Relaxed structures from a DFT study of Cu on Rh's site at the antiphase boundary on (110) in RhAl (Pm-3m)

They can include metastable forms and reference structures, such as a clean host or a free molecule. Learned potentials proposed many of the starting structures, and made any amorphous part.

A guest at one site (Al66CuRh65), relaxed in r2SCAN:
132
Lattice="0 8.4251 0 -8.9361 0 0 -1.4894 0.828 23.3657" pbc="T T T"
Rh -8.933 1.666 0.921
Rh -5.955 1.666 0.92
Rh -2.976 1.666 0.92
Al -7.444 3.772 0.923
Al -4.466 3.772 0.922
Al -1.487 3.772 0.922
Rh -8.934 5.879 0.92
Rh -5.955 5.879 0.92
Rh -2.976 5.879 0.919
Al -7.444 7.985 0.924
Al -4.465 7.985 0.924
Al -1.487 7.985 0.924
Al -7.445 1.663 3.036
Al -4.466 1.664 3.035
Al -1.487 1.664 3.036
Rh -8.934 3.771 3.022
Rh -5.955 3.771 3.021
Rh -2.977 3.772 3.019
Al -7.445 5.878 3.035
Al -4.466 5.878 3.034
Al -1.488 5.878 3.034
Rh -8.934 7.984 3.022
Rh -5.955 7.984 3.022
Rh -2.976 7.984 3.021
Rh -8.935 1.66 5.122
Rh -5.956 1.66 5.122
Rh -2.977 1.662 5.119
Al -7.445 3.766 5.142
Al -4.463 3.767 5.139
Al -1.492 3.767 5.139
Rh -8.936 5.877 5.122
Rh -5.956 5.877 5.122
Rh -2.978 5.876 5.119
Al -7.445 7.981 5.148
Al -4.467 7.981 5.148
Al -1.488 7.98 5.148
Rh -8.942 3.754 7.196
Rh -5.95 3.754 7.195
Rh -2.978 3.756 7.201
Rh -8.933 7.975 7.219
Rh -5.959 7.975 7.219
Rh -2.978 7.971 7.207
Al -7.445 1.649 7.284
Al -4.467 1.65 7.284
Al -1.487 1.65 7.283
Al -7.445 5.865 7.268
Al -4.464 5.863 7.277
Al -1.49 5.863 7.277
Rh -8.927 1.606 9.344
Rh -5.959 1.606 9.345
Rh -2.975 1.581 9.314
Al -7.446 3.713 9.309
Rh -8.925 5.783 9.31
Rh -5.962 5.783 9.31
Rh -2.976 5.786 9.311
Al -4.46 3.703 9.39
Al -1.495 3.702 9.39
Al -7.446 7.923 9.394
Al -4.463 7.913 9.386
Al -1.492 7.913 9.386
Al -8.964 0.423 11.607
Al -5.92 0.422 11.608
Al -2.974 0.473 11.607
Cu -7.444 2.52 11.623
Al -8.963 4.694 11.612
Al -5.921 4.695 11.612
Al -2.973 4.656 11.609
Rh -4.508 2.585 11.704
Rh -1.445 2.585 11.705
Rh -7.444 6.79 11.692
Rh -4.452 6.793 11.694
Rh -1.499 6.792 11.694
Al -8.94 2.506 13.735
Al -5.944 2.506 13.735
Al -2.975 2.509 13.721
Rh -7.441 4.575 13.737
Al -8.932 6.723 13.721
Al -5.953 6.723 13.72
Al -2.974 6.722 13.731
Rh -7.441 8.863 13.748
Rh -4.467 4.611 13.793
Rh -1.48 4.611 13.793
Rh -4.463 8.83 13.793
Rh -1.484 8.83 13.793
Al -8.927 4.604 15.845
Al -5.957 4.604 15.845
Al -8.93 8.819 15.847
Al -5.955 8.819 15.846
Rh -7.442 2.497 15.865
Rh -4.461 2.498 15.882
Rh -1.487 2.498 15.882
Al -2.974 4.605 15.854
Rh -7.442 6.712 15.858
Rh -4.466 6.71 15.873
Rh -1.482 6.71 15.873
Al -2.974 8.818 15.855
Al -8.932 2.497 17.96
Al -5.954 2.497 17.96
Al -2.975 2.496 17.966
Rh -7.443 4.603 17.967
Rh -4.465 4.603 17.974
Rh -1.485 4.603 17.974
Al -8.932 6.709 17.958
Al -5.954 6.709 17.958
Al -2.975 6.708 17.961
Rh -7.443 8.816 17.97
Rh -4.465 8.813 17.974
Rh -1.485 8.813 17.974
Rh -7.443 2.496 20.075
Rh -4.465 2.495 20.075
Rh -1.485 2.495 20.075
Al -8.933 4.602 20.071
Al -5.954 4.602 20.071
Al -2.975 4.602 20.071
Rh -7.443 6.708 20.072
Rh -4.465 6.707 20.075
Rh -1.486 6.707 20.075
Al -8.933 8.814 20.071
Al -5.954 8.814 20.071
Al -2.975 8.814 20.072
Al -8.933 2.495 22.181
Al -5.954 2.495 22.181
Al -2.976 2.494 22.181
Rh -7.444 4.602 22.18
Rh -4.465 4.601 22.18
Rh -1.486 4.601 22.18
Al -8.933 6.707 22.18
Al -5.954 6.707 22.18
Al -2.976 6.707 22.18
Rh -7.444 8.813 22.18
Rh -4.465 8.813 22.18
Rh -1.486 8.813 22.181

A guest at one site (Al66CuRh65), relaxed in r2SCAN:
132
Lattice="0 8.4251 0 -8.9361 0 0 -1.4894 0.828 23.3657" pbc="T T T"
Rh -8.933 1.666 0.919
Rh -5.955 1.667 0.919
Rh -2.976 1.666 0.918
Al -7.444 3.772 0.923
Al -4.465 3.772 0.922
Al -1.487 3.772 0.922
Rh -8.933 5.878 0.919
Rh -5.955 5.878 0.919
Rh -2.976 5.878 0.919
Al -7.444 7.984 0.923
Al -4.465 7.984 0.923
Al -1.487 7.984 0.923
Al -7.444 1.664 3.033
Al -4.465 1.663 3.032
Al -1.487 1.663 3.032
Rh -8.934 3.77 3.019
Rh -5.955 3.77 3.019
Rh -2.976 3.771 3.018
Al -7.444 5.875 3.034
Al -4.466 5.876 3.033
Al -1.487 5.876 3.033
Rh -8.933 7.983 3.019
Rh -5.955 7.983 3.019
Rh -2.976 7.983 3.019
Rh -8.935 1.661 5.116
Rh -5.955 1.661 5.117
Rh -2.977 1.661 5.115
Al -7.445 3.766 5.143
Al -4.465 3.766 5.143
Al -1.488 3.766 5.143
Rh -8.935 5.873 5.117
Rh -5.955 5.873 5.117
Rh -2.977 5.874 5.116
Al -7.445 7.977 5.143
Al -4.467 7.978 5.142
Al -1.486 7.978 5.142
Rh -8.934 3.757 7.202
Rh -5.956 3.757 7.202
Rh -2.977 3.756 7.202
Rh -8.934 7.966 7.202
Rh -5.956 7.965 7.202
Rh -2.977 7.967 7.199
Al -7.444 1.647 7.265
Al -4.463 1.649 7.269
Al -1.488 1.648 7.27
Al -7.444 5.862 7.273
Al -4.465 5.86 7.276
Al -1.487 5.86 7.276
Rh -8.93 1.583 9.298
Rh -5.954 1.583 9.297
Rh -2.974 1.578 9.304
Rh -8.933 5.788 9.314
Rh -5.953 5.787 9.315
Rh -2.974 5.789 9.312
Al -7.445 3.697 9.373
Al -4.464 3.698 9.39
Al -1.489 3.698 9.389
Al -7.445 7.911 9.384
Al -4.46 7.91 9.376
Al -1.493 7.911 9.377
Al -8.957 0.461 11.574
Al -5.929 0.461 11.574
Al -2.974 0.464 11.606
Al -8.939 4.675 11.614
Al -5.945 4.675 11.615
Al -2.974 4.673 11.608
Rh -7.445 2.566 11.706
Rh -4.47 2.576 11.7
Rh -1.483 2.576 11.699
Rh -7.445 6.818 11.729
Rh -4.476 6.808 11.697
Rh -1.478 6.808 11.698
Al -8.948 2.53 13.726
Al -5.939 2.53 13.726
Al -2.975 2.503 13.726
Al -8.947 6.702 13.732
Al -5.94 6.702 13.732
Al -2.976 6.73 13.726
Cu -7.442 8.821 13.745
Rh -7.442 4.613 13.794
Rh -4.455 4.617 13.797
Rh -1.493 4.618 13.797
Rh -4.495 8.827 13.801
Rh -1.453 8.827 13.801
Rh -7.443 2.473 15.851
Rh -4.468 2.493 15.876
Rh -1.482 2.493 15.875
Al -8.931 4.606 15.854
Al -5.955 4.606 15.854
Al -2.975 4.606 15.856
Rh -7.443 6.734 15.851
Rh -4.467 6.716 15.876
Rh -1.483 6.716 15.876
Al -8.938 8.817 15.864
Al -5.947 8.817 15.864
Al -2.975 8.819 15.851
Al -8.93 2.497 17.962
Al -5.956 2.497 17.962
Al -2.975 2.496 17.963
Rh -7.443 4.604 17.974
Rh -4.467 4.602 17.971
Rh -1.484 4.602 17.971
Al -8.931 6.709 17.962
Al -5.956 6.71 17.962
Al -2.975 6.709 17.963
Rh -7.444 8.815 17.967
Rh -4.463 8.814 17.981
Rh -1.488 8.815 17.981
Rh -7.444 2.492 20.075
Rh -4.465 2.496 20.075
Rh -1.486 2.496 20.076
Al -8.932 4.602 20.073
Al -5.955 4.602 20.073
Al -2.975 4.601 20.072
Rh -7.444 6.713 20.077
Rh -4.465 6.706 20.075
Rh -1.486 6.706 20.076
Al -8.933 8.815 20.074
Al -5.954 8.815 20.073
Al -2.975 8.814 20.076
Al -8.933 2.495 22.181
Al -5.955 2.495 22.18
Al -2.976 2.495 22.18
Rh -7.444 4.601 22.179
Rh -4.465 4.601 22.18
Rh -1.486 4.601 22.18
Al -8.933 6.707 22.181
Al -5.954 6.707 22.181
Al -2.976 6.706 22.18
Rh -7.444 8.814 22.183
Rh -4.465 8.813 22.18
Rh -1.486 8.813 22.18

A guest at one site (Al66CuRh65), relaxed in r2SCAN:
132
Lattice="0 8.4251 0 -8.9361 0 0 -1.4894 0.828 23.3657" pbc="T T T"
Rh -8.934 1.666 0.918
Rh -5.955 1.667 0.923
Rh -2.976 1.666 0.917
Al -7.444 3.772 0.923
Al -4.465 3.772 0.923
Al -1.487 3.772 0.922
Rh -8.933 5.879 0.918
Rh -5.955 5.88 0.919
Rh -2.976 5.879 0.918
Al -7.444 7.985 0.923
Al -4.465 7.985 0.923
Al -1.487 7.985 0.921
Al -7.445 1.664 3.033
Al -4.466 1.665 3.033
Al -1.487 1.664 3.032
Rh -8.934 3.772 3.018
Rh -5.955 3.772 3.018
Rh -2.976 3.772 3.017
Al -7.445 5.877 3.033
Al -4.466 5.877 3.033
Al -1.487 5.877 3.033
Rh -8.934 7.984 3.018
Rh -5.955 7.984 3.019
Rh -2.976 7.984 3.017
Rh -8.935 1.662 5.114
Rh -5.956 1.663 5.115
Rh -2.977 1.662 5.114
Al -7.445 3.767 5.143
Al -4.466 3.767 5.143
Al -1.487 3.767 5.143
Rh -8.935 5.875 5.115
Rh -5.956 5.874 5.115
Rh -2.977 5.875 5.114
Al -7.445 7.979 5.143
Al -4.466 7.979 5.143
Al -1.488 7.979 5.142
Rh -8.934 3.756 7.2
Rh -5.956 3.756 7.201
Rh -2.977 3.756 7.2
Rh -8.935 7.969 7.199
Rh -5.955 7.968 7.199
Rh -2.977 7.968 7.199
Al -7.445 1.649 7.271
Al -4.466 1.649 7.27
Al -1.487 1.649 7.271
Al -7.444 5.861 7.271
Al -4.464 5.862 7.271
Al -1.488 5.861 7.271
Rh -8.933 1.576 9.304
Rh -5.954 1.575 9.304
Rh -2.975 1.574 9.301
Rh -8.935 5.789 9.303
Rh -5.951 5.789 9.303
Rh -2.975 5.79 9.305
Al -7.445 3.699 9.387
Al -4.465 3.698 9.385
Al -1.49 3.699 9.384
Al -7.445 7.911 9.378
Al -4.466 7.91 9.388
Al -1.489 7.91 9.388
Al -8.935 0.461 11.609
Al -5.95 0.461 11.609
Al -2.974 0.459 11.609
Al -8.936 4.671 11.606
Al -5.949 4.671 11.606
Al -2.974 4.676 11.611
Rh -7.445 2.581 11.699
Rh -4.461 2.583 11.686
Rh -1.492 2.584 11.685
Rh -7.445 6.793 11.682
Rh -4.471 6.796 11.698
Rh -1.482 6.797 11.698
Al -8.945 2.51 13.709
Al -5.943 2.51 13.71
Al -2.975 2.512 13.728
Al -8.93 6.724 13.724
Al -5.956 6.724 13.724
Al -2.975 6.722 13.728
Rh -7.442 4.61 13.807
Rh -4.467 4.611 13.8
Rh -1.481 4.612 13.799
Rh -7.442 8.837 13.809
Rh -4.465 8.833 13.801
Rh -1.483 8.833 13.801
Cu -7.443 2.491 15.831
Rh -4.49 2.497 15.882
Rh -1.458 2.497 15.881
Al -8.936 4.614 15.856
Al -5.949 4.614 15.855
Al -2.975 4.599 15.854
Rh -7.442 6.709 15.881
Rh -4.46 6.71 15.882
Rh -1.489 6.71 15.882
Al -8.935 8.808 15.855
Al -5.95 8.808 15.855
Al -2.975 8.824 15.856
Al -8.931 2.496 17.962
Al -5.955 2.496 17.963
Al -2.975 2.496 17.957
Rh -7.443 4.592 17.967
Rh -4.467 4.596 17.975
Rh -1.482 4.596 17.975
Al -8.929 6.709 17.967
Al -5.957 6.708 17.967
Al -2.975 6.708 17.961
Rh -7.443 8.824 17.966
Rh -4.468 8.818 17.975
Rh -1.483 8.819 17.974
Rh -7.443 2.495 20.068
Rh -4.464 2.494 20.079
Rh -1.486 2.494 20.079
Al -8.93 4.603 20.073
Al -5.957 4.602 20.073
Al -2.975 4.599 20.07
Rh -7.443 6.709 20.093
Rh -4.465 6.707 20.073
Rh -1.486 6.707 20.073
Al -8.93 8.813 20.073
Al -5.957 8.813 20.073
Al -2.975 8.815 20.07
Al -8.933 2.495 22.181
Al -5.954 2.495 22.18
Al -2.976 2.494 22.18
Rh -7.444 4.594 22.185
Rh -4.464 4.602 22.179
Rh -1.487 4.602 22.179
Al -8.932 6.707 22.182
Al -5.956 6.707 22.183
Al -2.975 6.707 22.18
Rh -7.444 8.822 22.185
Rh -4.465 8.812 22.179
Rh -1.487 8.812 22.179

A guest at one site (Al66CuRh65), relaxed in r2SCAN:
132
Lattice="0 8.4251 0 -8.9361 0 0 -1.4894 0.828 23.3657" pbc="T T T"
Rh -8.933 1.666 0.917
Rh -5.955 1.667 0.911
Rh -2.976 1.666 0.917
Al -7.441 3.774 0.923
Al -4.469 3.774 0.922
Al -1.487 3.77 0.917
Rh -8.935 5.879 0.917
Rh -5.954 5.879 0.948
Rh -2.974 5.879 0.917
Al -7.44 7.983 0.923
Al -4.469 7.983 0.922
Al -1.487 7.987 0.917
Al -7.444 1.665 3.031
Al -4.466 1.665 3.031
Al -1.487 1.664 3.029
Rh -8.934 3.772 3.016
Rh -5.955 3.764 3.025
Rh -2.976 3.772 3.016
Al -7.444 5.877 3.036
Al -4.467 5.877 3.036
Al -1.487 5.877 3.032
Rh -8.935 7.984 3.016
Rh -5.955 7.992 3.025
Rh -2.976 7.984 3.016
Rh -8.935 1.663 5.113
Rh -5.956 1.662 5.119
Rh -2.977 1.662 5.113
Al -7.445 3.766 5.144
Al -4.466 3.766 5.144
Al -1.488 3.767 5.142
Rh -8.935 5.875 5.114
Rh -5.956 5.875 5.117
Rh -2.977 5.875 5.114
Al -7.445 7.98 5.144
Al -4.466 7.98 5.143
Al -1.487 7.98 5.142
Rh -8.935 3.757 7.199
Rh -5.956 3.757 7.201
Rh -2.977 3.756 7.199
Rh -8.935 7.968 7.199
Rh -5.956 7.968 7.201
Rh -2.977 7.969 7.199
Al -7.444 1.649 7.271
Al -4.465 1.649 7.271
Al -1.487 1.649 7.27
Al -7.444 5.862 7.272
Al -4.465 5.861 7.271
Al -1.487 5.862 7.271
Rh -8.934 1.576 9.302
Rh -5.953 1.575 9.303
Rh -2.975 1.576 9.304
Rh -8.933 5.788 9.303
Rh -5.953 5.788 9.304
Rh -2.975 5.788 9.303
Al -7.445 3.698 9.386
Al -4.466 3.698 9.387
Al -1.488 3.698 9.388
Al -7.445 7.911 9.387
Al -4.466 7.911 9.387
Al -1.488 7.911 9.387
Al -8.932 0.462 11.608
Al -5.952 0.462 11.608
Al -2.974 0.462 11.61
Al -8.932 4.674 11.608
Al -5.953 4.674 11.609
Al -2.974 4.675 11.609
Rh -7.445 2.583 11.687
Rh -4.465 2.584 11.692
Rh -1.487 2.584 11.693
Rh -7.444 6.797 11.689
Rh -4.465 6.797 11.691
Rh -1.487 6.797 11.691
Al -8.933 2.511 13.726
Al -5.954 2.511 13.725
Al -2.975 2.511 13.727
Al -8.931 6.723 13.722
Al -5.955 6.723 13.721
Al -2.975 6.723 13.725
Rh -7.442 4.61 13.788
Rh -4.463 4.617 13.796
Rh -1.486 4.617 13.796
Rh -7.442 8.835 13.788
Rh -4.463 8.828 13.796
Rh -1.485 8.828 13.796
Rh -7.442 2.497 15.885
Rh -4.464 2.498 15.881
Rh -1.485 2.497 15.881
Al -8.929 4.607 15.851
Al -5.956 4.607 15.851
Al -2.975 4.604 15.857
Rh -7.443 6.71 15.855
Rh -4.462 6.71 15.882
Rh -1.487 6.71 15.882
Al -8.929 8.816 15.851
Al -5.956 8.816 15.851
Al -2.975 8.82 15.857
Al -8.927 2.495 17.966
Al -5.96 2.495 17.966
Al -2.975 2.495 17.97
Rh -7.443 4.605 17.975
Rh -4.468 4.6 17.98
Rh -1.483 4.6 17.98
Al -8.927 6.708 17.955
Al -5.959 6.708 17.955
Al -2.975 6.708 17.967
Rh -7.443 8.808 17.975
Rh -4.467 8.814 17.98
Rh -1.483 8.814 17.98
Cu -7.444 2.492 20.057
Rh -4.483 2.494 20.077
Rh -1.468 2.494 20.077
Al -8.925 4.597 20.073
Al -5.962 4.597 20.073
Al -2.975 4.594 20.073
Rh -7.443 6.706 20.076
Rh -4.465 6.706 20.078
Rh -1.486 6.706 20.077
Al -8.924 8.817 20.073
Al -5.963 8.817 20.073
Al -2.975 8.819 20.073
Al -8.922 2.494 22.17
Al -5.965 2.494 22.17
Al -2.976 2.494 22.171
Rh -7.444 4.606 22.184
Rh -4.468 4.598 22.178
Rh -1.483 4.598 22.178
Al -8.927 6.707 22.187
Al -5.961 6.707 22.187
Al -2.976 6.707 22.176
Rh -7.444 8.807 22.185
Rh -4.468 8.815 22.178
Rh -1.483 8.815 22.178

A guest at one site (Al66CuRh65), relaxed in r2SCAN:
132
Lattice="0 8.4251 0 -8.9361 0 0 -1.4894 0.828 23.3657" pbc="T T T"
Rh -8.931 1.665 0.915
Rh -5.955 1.673 0.922
Rh -2.979 1.665 0.916
Al -7.438 3.772 0.929
Al -4.471 3.772 0.929
Al -1.486 3.772 0.917
Rh -8.93 5.88 0.915
Rh -5.955 5.873 0.923
Rh -2.979 5.88 0.916
Al -7.435 7.985 0.914
Al -4.475 7.985 0.914
Al -1.487 7.985 0.913
Al -7.441 1.667 3.033
Al -4.469 1.667 3.033
Al -1.487 1.663 3.027
Rh -8.936 3.772 3.016
Rh -5.955 3.772 3.046
Rh -2.974 3.772 3.016
Al -7.441 5.876 3.033
Al -4.469 5.876 3.033
Al -1.487 5.88 3.027
Rh -8.933 7.985 3.016
Rh -5.955 7.985 3.012
Rh -2.977 7.985 3.016
Rh -8.936 1.663 5.113
Rh -5.956 1.656 5.122
Rh -2.977 1.663 5.113
Al -7.444 3.767 5.146
Al -4.467 3.768 5.146
Al -1.488 3.767 5.142
Rh -8.936 5.875 5.113
Rh -5.956 5.883 5.121
Rh -2.977 5.875 5.112
Al -7.445 7.98 5.142
Al -4.467 7.98 5.142
Al -1.488 7.98 5.139
Rh -8.935 3.756 7.2
Rh -5.956 3.757 7.202
Rh -2.977 3.757 7.199
Rh -8.936 7.969 7.198
Rh -5.956 7.969 7.204
Rh -2.977 7.969 7.198
Al -7.445 1.649 7.272
Al -4.466 1.649 7.271
Al -1.487 1.649 7.27
Al -7.445 5.863 7.271
Al -4.466 5.863 7.271
Al -1.487 5.862 7.269
Rh -8.933 1.576 9.303
Rh -5.954 1.576 9.305
Rh -2.975 1.576 9.303
Rh -8.934 5.788 9.302
Rh -5.954 5.788 9.304
Rh -2.975 5.788 9.303
Al -7.446 3.699 9.387
Al -4.466 3.698 9.387
Al -1.488 3.698 9.387
Al -7.446 7.911 9.387
Al -4.467 7.911 9.387
Al -1.488 7.911 9.386
Al -8.931 0.461 11.607
Al -5.953 0.462 11.608
Al -2.974 0.462 11.608
Al -8.932 4.674 11.607
Al -5.952 4.674 11.608
Al -2.974 4.674 11.608
Rh -7.445 2.585 11.69
Rh -4.464 2.584 11.692
Rh -1.487 2.584 11.692
Rh -7.444 6.796 11.69
Rh -4.465 6.797 11.691
Rh -1.487 6.796 11.692
Al -8.933 2.51 13.724
Al -5.953 2.51 13.723
Al -2.975 2.51 13.725
Al -8.933 6.724 13.723
Al -5.953 6.724 13.723
Al -2.975 6.723 13.725
Rh -7.442 4.616 13.793
Rh -4.463 4.616 13.795
Rh -1.485 4.616 13.795
Rh -7.442 8.828 13.79
Rh -4.463 8.828 13.796
Rh -1.485 8.828 13.796
Al -8.931 4.605 15.848
Al -5.954 4.605 15.848
Rh -7.442 2.489 15.873
Rh -4.463 2.497 15.882
Rh -1.485 2.497 15.882
Al -2.975 4.605 15.852
Rh -7.442 6.717 15.873
Rh -4.463 6.709 15.882
Rh -1.485 6.709 15.882
Al -8.932 8.818 15.853
Al -5.953 8.817 15.852
Al -2.974 8.817 15.855
Rh -7.443 4.6 17.949
Al -8.929 2.497 17.961
Al -5.957 2.497 17.961
Al -2.975 2.493 17.967
Rh -4.462 4.6 17.978
Rh -1.488 4.6 17.979
Al -8.929 6.706 17.961
Al -5.957 6.706 17.961
Al -2.975 6.71 17.967
Rh -7.443 8.812 17.983
Rh -4.465 8.813 17.979
Rh -1.485 8.813 17.979
Rh -7.443 2.5 20.072
Rh -4.468 2.492 20.079
Rh -1.483 2.492 20.079
Al -8.927 4.6 20.065
Al -5.96 4.6 20.065
Al -2.976 4.6 20.077
Rh -7.443 6.699 20.072
Rh -4.468 6.707 20.079
Rh -1.483 6.707 20.079
Al -8.923 8.813 20.081
Al -5.964 8.812 20.081
Al -2.975 8.813 20.081
Al -8.923 2.489 22.18
Al -5.964 2.489 22.18
Al -2.976 2.488 22.18
Rh -7.444 4.6 22.18
Rh -4.466 4.6 22.18
Rh -1.486 4.6 22.18
Al -8.923 6.711 22.18
Al -5.964 6.711 22.18
Al -2.976 6.713 22.18
Cu -7.444 8.813 22.18
Rh -4.482 8.813 22.18
Rh -1.469 8.813 22.18
